Relaxed structures: Fd-3m SrPd2(110) on Fm-3m TaN(100)

2 cells of SrPd2(110) on 9 of TaN(100), with [1-12] along [011]; the film is strained by +2.9% and −3.0% in the plane and +0.5% along its normal. The learned potential PET-MAD placed the film on the substrate, for up to three pairs of terminations. DFT then relaxed up to 6 Å on each side of the interface, with the rest of the substrate held and the rest of the film rigid, and the same atoms of each slab alone.

The interface (54 N, 40 Pd, 20 Sr and 54 Ta atoms), relaxed in r2SCAN+rVV10:
168
Lattice="-9.3095 0 0 -3.1032 -9.3095 0 0 0 40.32" pbc="T T F"
N -9.587 -6.307 7.202
N -6.484 -6.307 7.202
N -3.381 -6.307 7.202
N -9.587 -3.204 7.202
N -6.484 -3.204 7.202
N -3.381 -3.204 7.202
N -6.484 -0.101 7.202
N -3.381 -0.101 7.202
N -0.277 -0.101 7.202
Ta -11.14 -7.862 7.563
Ta -8.037 -7.862 7.563
Ta -4.934 -7.862 7.563
Ta -8.037 -4.759 7.563
Ta -4.934 -4.759 7.563
Ta -1.831 -4.759 7.563
Ta -8.037 -1.655 7.563
Ta -4.934 -1.655 7.563
Ta -1.831 -1.655 7.563
Ta -9.547 -6.285 9.489
Ta -6.444 -6.285 9.489
Ta -3.341 -6.285 9.489
Ta -9.547 -3.182 9.489
Ta -6.444 -3.182 9.489
Ta -3.341 -3.182 9.489
Ta -6.444 -0.079 9.489
Ta -3.341 -0.079 9.489
Ta -0.238 -0.079 9.489
N -11.098 -7.833 9.74
N -7.995 -7.833 9.74
N -4.892 -7.833 9.74
N -7.995 -4.73 9.74
N -4.892 -4.73 9.74
N -1.789 -4.73 9.74
N -7.995 -1.627 9.74
N -4.892 -1.627 9.74
N -1.789 -1.627 9.74
N -9.61 -6.299 11.743
N -6.507 -6.299 11.743
N -3.404 -6.299 11.743
N -9.61 -3.196 11.743
N -6.507 -3.196 11.743
N -3.404 -3.196 11.743
N -6.507 -0.093 11.743
N -3.404 -0.093 11.743
N -0.301 -0.093 11.743
Ta -11.154 -7.848 11.954
Ta -8.05 -7.848 11.954
Ta -4.947 -7.848 11.954
Ta -8.05 -4.745 11.954
Ta -4.947 -4.745 11.954
Ta -1.844 -4.745 11.954
Ta -8.05 -1.641 11.954
Ta -4.947 -1.641 11.954
Ta -1.844 -1.641 11.954
Ta -9.342 -9.178 13.922
Ta -6.202 -9.21 13.934
Ta -3.116 -9.192 13.925
Ta -9.298 -6.082 13.932
Ta -6.251 -6.085 13.935
Ta -3.09 -6.138 13.909
Ta -9.355 -2.973 13.944
Ta -6.192 -2.991 13.92
Ta -3.166 -2.918 13.933
N -1.609 -4.531 14.137
N -10.856 -7.651 14.186
N -7.782 -7.661 14.218
N -4.681 -7.648 14.186
N -4.645 -4.556 14.152
N -7.779 -4.503 14.158
N -7.775 -1.446 14.185
N -4.705 -1.399 14.23
N -1.57 -1.422 14.254
N -3.209 -6.298 16.112
N -9.461 -9.253 16.236
N -6.323 -9.236 16.206
N -9.365 -6.016 16.192
N -6.351 -6.045 16.172
N -9.517 -3.072 16.199
N -6.149 -3.097 16.202
N -3.188 -3.007 16.239
N -3.138 -9.199 16.304
Ta -4.618 -4.683 16.328
Ta -1.752 -4.666 16.328
Ta -7.854 -4.452 16.32
Ta -7.87 -7.679 16.42
Ta -4.857 -7.675 16.371
Ta -10.876 -7.586 16.372
Ta -7.84 -1.623 16.377
Ta -4.76 -1.458 16.458
Ta -1.619 -1.443 16.469
Ta -6.258 -6.203 18.323
Ta -3.152 -6.015 18.303
Ta -9.245 -9.131 18.428
Ta -9.255 -6.241 18.4
Ta -9.459 -2.959 18.381
Ta -6.355 -2.92 18.361
Ta -3.167 -2.895 18.431
Ta -0.089 -0.017 18.429
Ta -6.227 -9.296 18.457
N -10.991 -7.676 18.546
N -7.771 -4.587 18.491
N -4.805 -4.555 18.489
N -1.571 -4.558 18.463
N -4.603 -7.635 18.575
N -7.805 -1.381 18.594
N -7.699 -7.702 18.779
N -4.749 -1.411 18.83
N -1.615 -1.51 18.878
Pd -4.108 -4.188 20.537
Pd -8.325 -3.994 20.544
Pd -10.377 -8.319 20.62
Pd -5.194 -8.197 20.61
Sr -4.832 -1.116 21.525
Sr -1.457 -1.942 21.597
Sr -7.706 -6.854 21.732
Sr -10.946 -5.511 21.689
Pd -7.786 -1.53 21.876
Pd -6.215 -3.854 22.094
Pd -3.131 -8.528 22.186
Pd -4.665 -6.172 22.236
Pd -5.574 -8.601 23.235
Pd -8.643 -3.871 23.213
Pd -3.774 -3.753 23.2
Pd -10.006 -8.509 23.253
Pd -9.323 -6.178 24.604
Sr -6.187 -2.095 24.591
Pd -3.125 -1.528 24.637
Sr -9.356 -0.968 24.628
Pd -7.778 -8.515 24.674
Sr -3.061 -6.764 24.678
Sr -6.271 -5.584 24.673
Pd -1.565 -3.846 24.658
Pd -10.101 -8.508 26.013
Pd -5.447 -8.508 26.011
Pd -8.55 -3.853 26.011
Pd -3.895 -3.853 26.013
Pd -3.119 -8.51 27.403
Sr -7.763 -6.787 27.406
Pd -4.67 -6.182 27.406
Sr -10.889 -5.572 27.405
Pd -6.222 -3.855 27.403
Sr -1.557 -2.132 27.406
Pd -7.773 -1.527 27.406
Sr -4.682 -0.917 27.405
Pd -10.069 -8.489 28.779
Pd -5.475 -8.529 28.781
Pd -8.578 -3.874 28.781
Pd -3.863 -3.834 28.779
Sr -3.103 -6.802 30.095
Sr -6.239 -5.565 30.096
Sr -6.206 -2.147 30.095
Sr -9.342 -0.91 30.096
Pd -7.772 -8.508 30.217
Pd -9.322 -6.181 30.226
Pd -1.566 -3.853 30.217
Pd -3.116 -1.527 30.226
Pd -5.523 -8.586 31.642
Pd -10.02 -8.432 31.642
Pd -8.626 -3.931 31.642
Pd -3.814 -3.778 31.642
Pd -4.673 -6.181 32.639
Pd -7.776 -1.527 32.639
Pd -3.117 -8.508 32.75
Pd -6.22 -3.853 32.75
Sr -11.117 -5.729 33.047
Sr -4.91 -1.074 33.047
Sr -7.533 -6.625 33.059
Sr -1.327 -1.97 33.059

The slab of Fm-3m TaN(100) alone (54 N and 54 Ta atoms), relaxed in r2SCAN+rVV10:
108
Lattice="-9.3095 0 0 -3.1032 -9.3095 0 0 0 25.6" pbc="T T F"
N -9.587 -6.307 7.025
N -6.484 -6.307 7.025
N -3.381 -6.307 7.025
N -9.587 -3.204 7.025
N -6.484 -3.204 7.025
N -3.381 -3.204 7.025
N -6.484 -0.101 7.025
N -3.381 -0.101 7.025
N -0.277 -0.101 7.025
Ta -11.14 -7.862 7.386
Ta -8.037 -7.862 7.386
Ta -4.934 -7.862 7.386
Ta -8.037 -4.759 7.386
Ta -4.934 -4.759 7.386
Ta -1.831 -4.759 7.386
Ta -8.037 -1.655 7.386
Ta -4.934 -1.655 7.386
Ta -1.831 -1.655 7.386
Ta -9.547 -6.285 9.311
Ta -6.444 -6.285 9.311
Ta -3.341 -6.285 9.311
Ta -9.547 -3.182 9.311
Ta -6.444 -3.182 9.311
Ta -3.341 -3.182 9.311
Ta -6.444 -0.079 9.311
Ta -3.341 -0.079 9.311
Ta -0.238 -0.079 9.311
N -11.098 -7.833 9.562
N -7.995 -7.833 9.562
N -4.892 -7.833 9.562
N -7.995 -4.73 9.562
N -4.892 -4.73 9.562
N -1.789 -4.73 9.562
N -7.995 -1.627 9.562
N -4.892 -1.627 9.562
N -1.789 -1.627 9.562
N -9.61 -6.299 11.566
N -6.507 -6.299 11.566
N -3.404 -6.299 11.566
N -9.61 -3.196 11.566
N -6.507 -3.196 11.566
N -3.404 -3.196 11.566
N -6.507 -0.093 11.566
N -3.404 -0.093 11.566
N -0.301 -0.093 11.566
Ta -11.154 -7.848 11.777
Ta -8.05 -7.848 11.777
Ta -4.947 -7.848 11.777
Ta -8.05 -4.745 11.777
Ta -4.947 -4.745 11.777
Ta -1.844 -4.745 11.777
Ta -8.05 -1.641 11.777
Ta -4.947 -1.641 11.777
Ta -1.844 -1.641 11.777
Ta -9.295 -9.21 13.745
Ta -6.205 -9.202 13.745
Ta -3.088 -9.21 13.745
Ta -9.302 -6.102 13.745
Ta -6.188 -6.111 13.746
Ta -3.099 -6.098 13.745
Ta -9.3 -2.999 13.744
Ta -6.205 -2.996 13.745
Ta -3.083 -3.008 13.746
N -10.857 -7.659 14.017
N -7.755 -7.654 14.02
N -4.643 -7.664 14.019
N -7.753 -4.56 14.017
N -1.542 -4.558 14.023
N -4.654 -4.549 14.019
N -7.752 -1.451 14.024
N -4.645 -1.459 14.018
N -1.549 -1.448 14.018
N -9.387 -9.275 16.01
N -6.299 -9.279 16.009
N -3.184 -9.285 16.008
N -9.396 -6.183 16.007
N -6.28 -6.174 16.009
N -3.189 -6.175 16.01
N -9.392 -3.068 16.014
N -6.295 -3.08 16.01
N -3.179 -3.074 16.009
Ta -10.95 -7.726 16.224
Ta -7.837 -7.716 16.228
Ta -4.735 -7.73 16.226
Ta -7.845 -4.628 16.224
Ta -4.734 -4.613 16.227
Ta -1.626 -4.624 16.229
Ta -7.832 -1.517 16.23
Ta -4.74 -1.524 16.225
Ta -1.64 -1.509 16.226
Ta -9.291 -9.197 18.144
Ta -6.183 -9.198 18.144
Ta -3.078 -9.2 18.145
Ta -9.293 -6.09 18.145
Ta -6.191 -6.094 18.144
Ta -3.09 -6.091 18.145
Ta -9.297 -2.988 18.147
Ta -6.188 -2.985 18.146
Ta -3.084 -2.995 18.145
N -10.857 -7.652 18.531
N -7.753 -7.654 18.535
N -4.647 -7.654 18.534
N -4.654 -4.55 18.537
N -1.546 -4.55 18.541
N -7.753 -4.549 18.532
N -7.751 -1.447 18.542
N -4.647 -1.447 18.534
N -1.547 -1.448 18.536

The strained slab of Fd-3m SrPd2(110) alone (40 Pd and 20 Sr atoms), relaxed in r2SCAN+rVV10:
60
Lattice="-9.3095 0 0 -3.1032 -9.3095 0 0 0 25.6" pbc="T T F"
Pd -10.297 -8.627 6.587
Pd -5.615 -8.619 6.587
Pd -8.719 -3.964 6.587
Pd -4.09 -3.972 6.587
Sr -7.822 -6.793 7.47
Sr -11.194 -5.799 7.468
Sr -1.616 -2.138 7.47
Sr -4.987 -1.144 7.468
Pd -3.301 -8.623 7.955
Pd -4.853 -6.295 7.956
Pd -6.404 -3.968 7.955
Pd -7.956 -1.64 7.956
Pd -5.686 -8.655 9.221
Pd -10.226 -8.59 9.221
Pd -8.789 -4 9.221
Pd -4.02 -3.935 9.221
Sr -3.258 -6.875 10.537
Sr -6.447 -5.714 10.537
Sr -6.361 -2.221 10.537
Sr -9.55 -1.06 10.537
Pd -7.956 -8.622 10.584
Pd -9.508 -6.295 10.557
Pd -1.75 -3.967 10.584
Pd -3.301 -1.64 10.557
Pd -10.283 -8.622 11.949
Pd -5.628 -8.622 11.947
Pd -8.731 -3.967 11.947
Pd -4.076 -3.967 11.949
Pd -3.3 -8.624 13.339
Sr -7.945 -6.901 13.342
Pd -4.851 -6.296 13.342
Sr -11.07 -5.686 13.341
Pd -6.404 -3.97 13.339
Sr -1.738 -2.247 13.342
Pd -7.954 -1.641 13.342
Sr -4.863 -1.032 13.341
Pd -10.251 -8.603 14.716
Pd -5.656 -8.643 14.717
Pd -8.759 -3.989 14.717
Pd -4.044 -3.948 14.716
Sr -3.284 -6.916 16.031
Sr -6.42 -5.679 16.032
Sr -6.387 -2.261 16.031
Sr -9.523 -1.024 16.032
Pd -7.954 -8.622 16.153
Pd -9.503 -6.296 16.162
Pd -1.747 -3.967 16.153
Pd -3.297 -1.641 16.162
Pd -5.704 -8.7 17.578
Pd -10.201 -8.546 17.578
Pd -8.807 -4.045 17.578
Pd -3.995 -3.892 17.578
Pd -4.854 -6.296 18.575
Pd -7.957 -1.641 18.575
Pd -3.298 -8.622 18.686
Pd -6.402 -3.967 18.686
Sr -7.714 -6.739 18.996
Sr -1.989 -5.843 18.983
Sr -1.508 -2.084 18.996
Sr -5.092 -1.188 18.983

The interface (54 N, 40 Pd, 20 Sr and 54 Ta atoms), relaxed in r2SCAN+rVV10:
168
Lattice="-9.3095 0 0 -3.1032 -9.3095 0 0 0 40.32" pbc="T T F"
N -9.587 -6.307 6.891
N -6.484 -6.307 6.891
N -3.381 -6.307 6.891
N -9.587 -3.204 6.891
N -6.484 -3.204 6.891
N -3.381 -3.204 6.891
N -6.484 -0.101 6.891
N -3.381 -0.101 6.891
N -0.277 -0.101 6.891
Ta -11.14 -7.862 7.252
Ta -8.037 -7.862 7.252
Ta -4.934 -7.862 7.252
Ta -8.037 -4.759 7.252
Ta -4.934 -4.759 7.252
Ta -1.831 -4.759 7.252
Ta -8.037 -1.655 7.252
Ta -4.934 -1.655 7.252
Ta -1.831 -1.655 7.252
Ta -9.547 -6.285 9.177
Ta -6.444 -6.285 9.177
Ta -3.341 -6.285 9.177
Ta -9.547 -3.182 9.177
Ta -6.444 -3.182 9.177
Ta -3.341 -3.182 9.177
Ta -6.444 -0.079 9.177
Ta -3.341 -0.079 9.177
Ta -0.238 -0.079 9.177
N -11.098 -7.833 9.428
N -7.995 -7.833 9.428
N -4.892 -7.833 9.428
N -7.995 -4.73 9.428
N -4.892 -4.73 9.428
N -1.789 -4.73 9.428
N -7.995 -1.627 9.428
N -4.892 -1.627 9.428
N -1.789 -1.627 9.428
N -9.61 -6.299 11.432
N -6.507 -6.299 11.432
N -3.404 -6.299 11.432
N -9.61 -3.196 11.432
N -6.507 -3.196 11.432
N -3.404 -3.196 11.432
N -6.507 -0.093 11.432
N -3.404 -0.093 11.432
N -0.301 -0.093 11.432
Ta -11.154 -7.848 11.643
Ta -8.05 -7.848 11.643
Ta -4.947 -7.848 11.643
Ta -8.05 -4.745 11.643
Ta -4.947 -4.745 11.643
Ta -1.844 -4.745 11.643
Ta -8.05 -1.641 11.643
Ta -4.947 -1.641 11.643
Ta -1.844 -1.641 11.643
Ta -6.326 -9.176 13.629
Ta -9.505 -6.121 13.608
Ta -3.19 -6.099 13.645
Ta -3.281 -3.183 13.634
Ta -9.383 -3.098 13.641
Ta -6.307 -3.033 13.621
Ta -0.068 -0.094 13.623
Ta -6.323 -6.358 13.69
Ta -6.343 -0.132 13.657
N -10.99 -7.77 13.841
N -8.032 -7.751 13.786
N -4.608 -7.759 13.789
N -7.82 -4.676 13.828
N -1.733 -1.565 13.81
N -4.869 -4.689 13.904
N -1.646 -4.549 13.928
N -4.693 -1.532 13.873
N -7.886 -1.607 14.027
N -6.543 -9.253 15.803
Ta -4.874 -7.892 15.938
Ta -8.137 -7.749 15.922
N -6.402 -6.346 15.945
N -3.302 -6.302 15.898
N -9.441 -6.087 15.855
N -3.239 -3.164 15.932
N -6.288 -3.059 15.936
N -6.35 -0.131 15.91
Ta -7.762 -4.63 16.018
N -9.504 -3.152 16.013
Ta -1.802 -1.464 15.989
N -0.108 -0.018 15.955
Ta -10.949 -7.774 16.084
Ta -1.759 -4.752 16.125
Ta -4.906 -4.722 16.139
Ta -4.727 -1.613 16.113
Ta -7.939 -1.623 16.216
Ta -3.14 -0.073 17.95
N -7.814 -7.8 17.956
Ta -9.619 -6.307 18.015
N -4.778 -7.857 18.086
Ta -3.354 -6.246 18.074
N -7.963 -4.75 18.146
Ta -3.245 -3.34 18.108
N -1.653 -1.62 18.143
Ta -6.419 -0.017 18.07
Ta -6.228 -6.169 18.185
Ta -6.473 -3.07 18.188
Ta -0.071 -0.151 18.151
Ta -9.298 -3.018 18.255
N -4.787 -1.55 18.309
N -11.134 -7.804 18.4
N -1.618 -4.72 18.375
N -4.829 -4.59 18.46
N -7.819 -1.496 18.627
Pd -8.225 -7.394 20.011
Pd -2.081 -2.219 20.141
Pd -7.392 -4.737 20.869
Pd -5.77 -7.062 20.95
Pd -8.863 -2.39 21.031
Pd -4.267 -9.282 21.115
Sr -10.783 -8.61 21.134
Sr -10.436 -5.065 21.055
Sr -4.504 -4.337 21.114
Sr -4.524 -0.878 21.053
Pd -3.562 -6.975 22.515
Pd -6.662 -2.5 22.516
Pd -8.176 -7.065 22.554
Pd -1.947 -2.398 22.664
Sr -5.916 -8.817 23.838
Pd -10.524 -7.028 23.878
Sr -5.888 -5.373 23.899
Pd -2.767 -4.721 23.914
Sr -8.955 -4.139 23.902
Pd -4.328 -2.419 23.895
Sr -8.96 -0.681 23.923
Pd -5.904 -0.093 23.855
Pd -8.203 -7.079 25.293
Pd -3.547 -7.071 25.274
Pd -6.646 -2.402 25.286
Pd -2.006 -2.408 25.336
Sr -10.537 -8.779 26.663
Pd -5.871 -7.062 26.66
Sr -10.515 -5.339 26.663
Pd -7.421 -4.734 26.664
Sr -4.331 -4.124 26.663
Pd -8.974 -2.407 26.66
Sr -4.309 -0.685 26.663
Pd -1.215 -0.079 26.664
Pd -8.198 -7.06 28.054
Pd -3.544 -7.06 28.052
Pd -6.647 -2.405 28.052
Pd -1.992 -2.405 28.054
Sr -5.895 -8.786 29.407
Pd -10.538 -7.062 29.449
Sr -5.836 -5.33 29.412
Sr -8.998 -4.131 29.407
Pd -4.331 -2.407 29.449
Sr -8.939 -0.675 29.412
Pd -2.772 -4.74 29.47
Pd -5.875 -0.086 29.47
Pd -8.228 -7.082 30.752
Pd -2.022 -2.428 30.752
Pd -3.474 -7 30.883
Pd -6.578 -2.345 30.883
Pd -5.837 -7.031 32.048
Pd -7.431 -4.711 31.982
Pd -8.94 -2.376 32.048
Pd -1.224 -0.057 31.982
Sr -10.75 -8.854 32.425
Sr -10.36 -5.135 32.446
Sr -4.543 -4.199 32.425
Sr -4.153 -0.48 32.446
Pd -8.233 -7.037 33.366
Pd -2.027 -2.382 33.366

The strained slab of Fd-3m SrPd2(110) alone (40 Pd and 20 Sr atoms), relaxed in r2SCAN+rVV10:
60
Lattice="-9.3095 0 0 -3.1032 -9.3095 0 0 0 26.88" pbc="T T F"
Pd -8.364 -7.078 6.718
Pd -2.157 -2.423 6.718
Sr -10.846 -8.862 7.698
Sr -10.477 -5.169 7.664
Sr -4.64 -4.208 7.698
Sr -4.271 -0.514 7.664
Pd -5.965 -7.065 8.055
Pd -7.544 -4.747 8.124
Pd -9.068 -2.411 8.055
Pd -1.338 -0.093 8.124
Pd -3.589 -7.01 9.225
Pd -6.692 -2.355 9.225
Pd -8.356 -7.115 9.334
Pd -2.149 -2.46 9.334
Pd -10.649 -7.076 10.645
Pd -2.885 -4.753 10.631
Pd -4.442 -2.422 10.645
Pd -5.988 -0.098 10.631
Sr -6.009 -8.811 10.686
Sr -5.946 -5.349 10.681
Sr -9.112 -4.156 10.686
Sr -9.05 -0.694 10.681
Pd -3.643 -7.072 12.047
Pd -6.746 -2.417 12.047
Pd -8.327 -7.084 12.063
Pd -2.12 -2.429 12.063
Sr -10.653 -8.799 13.429
Pd -5.987 -7.082 13.427
Sr -10.63 -5.359 13.43
Pd -7.537 -4.754 13.43
Sr -4.446 -4.144 13.429
Pd -9.09 -2.428 13.427
Sr -4.424 -0.705 13.43
Pd -1.331 -0.099 13.43
Pd -8.314 -7.08 14.82
Pd -3.659 -7.08 14.819
Pd -6.763 -2.425 14.819
Pd -2.108 -2.425 14.82
Sr -6.01 -8.806 16.174
Pd -10.653 -7.082 16.215
Sr -5.952 -5.35 16.179
Pd -2.887 -4.76 16.237
Sr -9.113 -4.152 16.174
Pd -4.447 -2.427 16.215
Sr -9.055 -0.695 16.179
Pd -5.991 -0.106 16.237
Pd -8.344 -7.103 17.519
Pd -2.137 -2.448 17.519
Pd -3.59 -7.02 17.649
Pd -6.693 -2.365 17.649
Pd -7.546 -4.732 18.748
Pd -1.34 -0.077 18.748
Pd -5.953 -7.051 18.814
Pd -9.056 -2.396 18.814
Sr -10.865 -8.874 19.192
Sr -10.475 -5.155 19.213
Sr -4.659 -4.22 19.192
Sr -4.269 -0.501 19.213
Pd -8.349 -7.057 20.133
Pd -2.142 -2.403 20.133

The interface (54 N, 40 Pd, 20 Sr and 54 Ta atoms), relaxed in r2SCAN+rVV10:
168
Lattice="-9.3095 0 0 -3.1032 -9.3095 0 0 0 40.32" pbc="T T F"
N -9.587 -6.307 7.08
N -6.484 -6.307 7.08
N -3.381 -6.307 7.08
N -9.587 -3.204 7.08
N -6.484 -3.204 7.08
N -3.381 -3.204 7.08
N -6.484 -0.101 7.08
N -3.381 -0.101 7.08
N -0.277 -0.101 7.08
Ta -11.14 -7.862 7.441
Ta -8.037 -7.862 7.441
Ta -4.934 -7.862 7.441
Ta -8.037 -4.759 7.441
Ta -4.934 -4.759 7.441
Ta -1.831 -4.759 7.441
Ta -8.037 -1.655 7.441
Ta -4.934 -1.655 7.441
Ta -1.831 -1.655 7.441
Ta -9.547 -6.285 9.366
Ta -6.444 -6.285 9.366
Ta -3.341 -6.285 9.366
Ta -9.547 -3.182 9.366
Ta -6.444 -3.182 9.366
Ta -3.341 -3.182 9.366
Ta -6.444 -0.079 9.366
Ta -3.341 -0.079 9.366
Ta -0.238 -0.079 9.366
N -11.098 -7.833 9.618
N -7.995 -7.833 9.618
N -4.892 -7.833 9.618
N -7.995 -4.73 9.618
N -4.892 -4.73 9.618
N -1.789 -4.73 9.618
N -7.995 -1.627 9.618
N -4.892 -1.627 9.618
N -1.789 -1.627 9.618
N -9.61 -6.299 11.621
N -6.507 -6.299 11.621
N -3.404 -6.299 11.621
N -9.61 -3.196 11.621
N -6.507 -3.196 11.621
N -3.404 -3.196 11.621
N -6.507 -0.093 11.621
N -3.404 -0.093 11.621
N -0.301 -0.093 11.621
Ta -11.154 -7.848 11.832
Ta -8.05 -7.848 11.832
Ta -4.947 -7.848 11.832
Ta -8.05 -4.745 11.832
Ta -4.947 -4.745 11.832
Ta -1.844 -4.745 11.832
Ta -8.05 -1.641 11.832
Ta -4.947 -1.641 11.832
Ta -1.844 -1.641 11.832
Ta -9.329 -9.194 13.79
Ta -3.104 -9.243 13.825
Ta -3.063 -6.207 13.798
Ta -9.303 -6.146 13.821
Ta -6.273 -6.105 13.836
Ta -6.198 -3.122 13.828
Ta -9.336 -3.043 13.798
Ta -3.113 -2.988 13.806
Ta -3.115 -0.046 13.807
N -4.72 -7.718 13.977
N -4.602 -4.617 13.995
N -7.751 -1.508 13.998
N -10.852 -7.711 14.142
N -7.748 -7.717 14.089
N -7.818 -4.562 14.137
N -1.587 -4.595 14.067
N -4.739 -1.499 14.059
N -1.521 -1.488 14.098
N -3.285 -3.129 16.046
N -6.172 -9.249 16.054
Ta -4.727 -7.593 16.14
N -9.38 -6.174 16.109
N -6.428 -6.217 16.069
N -3.06 -6.137 16.079
Ta -4.764 -4.774 16.146
N -6.195 -3.053 16.147
N -9.421 -3.032 16.075
Ta -7.84 -1.566 16.128
N -6.285 -0.032 16.079
N -0.131 -0.004 16.145
Ta -10.966 -7.797 16.336
Ta -7.83 -7.843 16.313
Ta -7.83 -4.548 16.328
Ta -1.646 -4.532 16.317
Ta -1.717 -1.601 16.322
Ta -4.662 -1.465 16.315
Ta -6.264 -9.177 18.224
Ta -9.35 -6.185 18.197
Ta -6.236 -6.041 18.249
Ta -3.169 -3.105 18.226
Ta -9.525 -9.171 18.278
N -4.756 -7.752 18.311
Ta -3.187 -6.328 18.278
N -4.648 -4.601 18.294
Ta -9.185 -3.168 18.293
N -7.8 -1.52 18.301
Ta -3.052 -9.145 18.436
N -4.793 -1.515 18.441
N -1.524 -1.503 18.432
Ta -6.341 -3.212 18.459
N -7.793 -7.702 18.631
N -1.62 -4.64 18.569
N -10.854 -7.585 18.692
N -7.858 -4.764 18.724
Pd -7.827 -1.375 20.655
Pd -3.144 -8.283 20.948
Pd -4.725 -6.011 20.912
Pd -6.297 -3.765 20.998
Sr -1.509 -1.725 20.993
Sr -4.818 -1.07 20.997
Sr -7.745 -6.76 21.102
Sr -10.987 -5.302 21.071
Pd -10.148 -8.438 22.285
Pd -5.483 -8.366 22.29
Pd -3.934 -3.7 22.293
Pd -8.612 -3.649 22.284
Pd -7.821 -8.396 23.701
Pd -9.371 -6.039 23.694
Pd -1.612 -3.684 23.707
Pd -3.16 -1.381 23.709
Sr -9.353 -0.771 23.748
Sr -3.155 -6.637 23.768
Sr -6.272 -5.443 23.793
Sr -6.288 -1.986 23.762
Pd -10.148 -8.357 25.084
Pd -5.489 -8.359 25.083
Pd -8.591 -3.715 25.081
Pd -3.945 -3.714 25.082
Pd -3.164 -8.366 26.477
Sr -7.808 -6.643 26.479
Pd -4.715 -6.037 26.48
Sr -10.933 -5.428 26.479
Pd -6.267 -3.711 26.477
Sr -1.602 -1.988 26.479
Pd -7.818 -1.383 26.48
Sr -4.727 -0.773 26.479
Pd -10.147 -8.364 27.868
Pd -5.492 -8.364 27.87
Pd -8.595 -3.709 27.87
Pd -3.94 -3.709 27.868
Pd -7.819 -8.364 29.243
Pd -1.613 -3.709 29.243
Sr -3.124 -6.618 29.261
Pd -9.37 -6.036 29.277
Sr -6.311 -5.453 29.26
Sr -6.227 -1.963 29.261
Pd -3.163 -1.382 29.277
Sr -9.414 -0.798 29.26
Pd -5.537 -8.386 30.585
Pd -10.099 -8.341 30.584
Pd -8.641 -3.731 30.585
Pd -3.893 -3.687 30.584
Pd -3.165 -8.367 31.835
Pd -4.717 -6.037 31.833
Pd -6.268 -3.712 31.835
Pd -7.821 -1.383 31.833
Sr -7.668 -6.516 32.378
Sr -11.077 -5.561 32.384
Sr -1.462 -1.861 32.378
Sr -4.871 -0.907 32.384
Pd -10.17 -8.382 33.214
Pd -5.472 -8.346 33.214
Pd -8.575 -3.691 33.214
Pd -3.964 -3.728 33.214

The strained slab of Fd-3m SrPd2(110) alone (40 Pd and 20 Sr atoms), relaxed in r2SCAN+rVV10:
60
Lattice="-9.3095 0 0 -3.1032 -9.3095 0 0 0 25.6" pbc="T T F"
Sr -7.813 -6.505 6.625
Sr -2.079 -5.598 6.63
Sr -1.607 -1.851 6.625
Sr -5.182 -0.943 6.63
Pd -3.394 -8.381 6.933
Pd -6.497 -3.726 6.933
Pd -4.947 -6.054 7.041
Pd -8.05 -1.399 7.041
Pd -5.808 -8.467 8.025
Pd -10.29 -8.296 8.025
Pd -8.912 -3.813 8.025
Pd -4.084 -3.641 8.025
Pd -8.049 -8.382 9.445
Pd -9.601 -6.055 9.431
Pd -1.843 -3.727 9.445
Pd -3.395 -1.4 9.431
Sr -3.373 -6.668 9.567
Sr -6.52 -5.443 9.566
Sr -6.476 -2.014 9.567
Sr -0.314 -0.789 9.566
Pd -10.362 -8.378 10.858
Pd -5.737 -8.387 10.858
Pd -8.841 -3.732 10.858
Pd -4.155 -3.723 10.858
Pd -3.395 -8.384 12.257
Sr -8.039 -6.661 12.259
Pd -4.946 -6.055 12.26
Sr -1.855 -5.446 12.259
Pd -6.498 -3.729 12.257
Sr -1.833 -2.006 12.259
Pd -8.049 -1.4 12.26
Sr -4.958 -0.791 12.259
Pd -10.377 -8.382 13.649
Pd -4.171 -3.727 13.649
Pd -5.722 -8.381 13.65
Pd -8.826 -3.726 13.65
Pd -8.05 -8.382 15.023
Sr -3.355 -6.636 15.041
Sr -6.542 -5.471 15.04
Pd -1.843 -3.727 15.023
Sr -6.458 -1.981 15.041
Sr -0.335 -0.816 15.04
Pd -9.601 -6.054 15.057
Pd -3.394 -1.399 15.057
Pd -10.33 -8.359 16.364
Pd -5.768 -8.404 16.365
Pd -8.871 -3.749 16.365
Pd -4.123 -3.704 16.364
Pd -3.396 -8.385 17.616
Pd -4.948 -6.055 17.613
Pd -6.499 -3.73 17.616
Pd -8.052 -1.4 17.613
Sr -7.899 -6.534 18.158
Sr -1.999 -5.579 18.164
Sr -1.693 -1.879 18.158
Sr -5.102 -0.924 18.164
Pd -10.401 -8.4 18.994
Pd -5.703 -8.364 18.994
Pd -8.806 -3.709 18.994
Pd -4.194 -3.746 18.994
